Relaxed crystal structures

Nb4C3N (Pm-3m), relaxed in r2SCAN:
{"group": "Pm-3m", "cell": {"a": 4.464}, "sites": [["Nb", "1a", 0, 0, 0], ["Nb", "3c", 0, 0.5, 0.5], ["C", "3d", 0.5, 0, 0], ["N", "1b", 0.5, 0.5, 0.5]]}

Ti3TaN4 (R-3m), relaxed in r2SCAN:
{"group": "R-3m", "cell": {"a": 3.018, "c": 29.765}, "sites": [["Ta", "3a", 0, 0, 0], ["Ti", "3b", 0, 0, 0.5], ["Ti", "6c", 0, 0, 0.2481], ["N", "6c", 0, 0, 0.1257], ["N", "6c", 0, 0, 0.3775]]}

Ti3TaN4 (I4/mmm), relaxed in r2SCAN:
{"group": "I4/mmm", "cell": {"a": 4.28, "c": 8.556}, "sites": [["Ta", "2a", 0, 0, 0], ["Ti", "2b", 0, 0, 0.5], ["Ti", "4d", 0, 0.5, 0.25], ["N", "4c", 0, 0.5, 0], ["N", "4e", 0, 0, 0.2526]]}

Nb5C4N (I4/m), relaxed in r2SCAN:
{"group": "I4/m", "cell": {"a": 7.078, "c": 4.46}, "sites": [["N", "2a", 0, 0, 0], ["C", "8h", 0.1999, 0.3989, 0], ["Nb", "2b", 0, 0, 0.5], ["Nb", "8h", 0.3072, 0.1064, 0]]}

Ti3TaN4 (Pm-3m), relaxed in PBEsol:
{"group": "Pm-3m", "cell": {"a": 4.254}, "sites": [["Ta", "1a", 0, 0, 0], ["Ti", "3c", 0, 0.5, 0.5], ["N", "3d", 0.5, 0, 0], ["N", "1b", 0.5, 0.5, 0.5]]}

Ti4TaN5 (P63/mmc), relaxed in r2SCAN:
{"group": "P6_3/mmc", "cell": {"a": 2.987, "c": 25.116}, "sites": [["Ta", "2d", "2/3", "1/3", 0.25], ["Ti", "4f", "1/3", "2/3", 0.0496], ["Ti", "4e", 0, 0, 0.1445], ["N", "2a", 0, 0, 0], ["N", "4f", "2/3", "1/3", 0.098], ["N", "4f", "1/3", "2/3", 0.1962]]}

Ti4TaN5 (R3m), relaxed in r2SCAN:
{"group": "R3m", "cell": {"a": 2.982, "c": 37.992}, "sites": [["Ta", "3a", 0, 0, 0], ["Ti", "3a", 0, 0, 0.7363], ["Ti", "3a", 0, 0, 0.4657], ["Ti", "3a", 0, 0, 0.1983], ["Ti", "3a", 0, 0, 0.9271], ["N", "3a", 0, 0, 0.369], ["N", "3a", 0, 0, 0.1004], ["N", "3a", 0, 0, 0.832], ["N", "3a", 0, 0, 0.5632], ["N", "3a", 0, 0, 0.297]]}
